Relaxed crystal structures

La2MgPdO6 (P21/c), relaxed in HSE06:
{"group": "P2_1/c", "cell": {"a": 5.55, "b": 5.614, "c": 9.617, "beta": 125.16}, "sites": [["La", "4e", 0.2592, 0.0419, 0.7498], ["Mg", "2a", 0, 0, 0], ["Pd", "2d", 0.5, 0, 0.5], ["O", "4e", 0.1731, 0.0198, 0.2546], ["O", "4e", 0.2597, 0.7073, 0.0436], ["O", "4e", 0.3387, 0.2162, 0.0443]]}
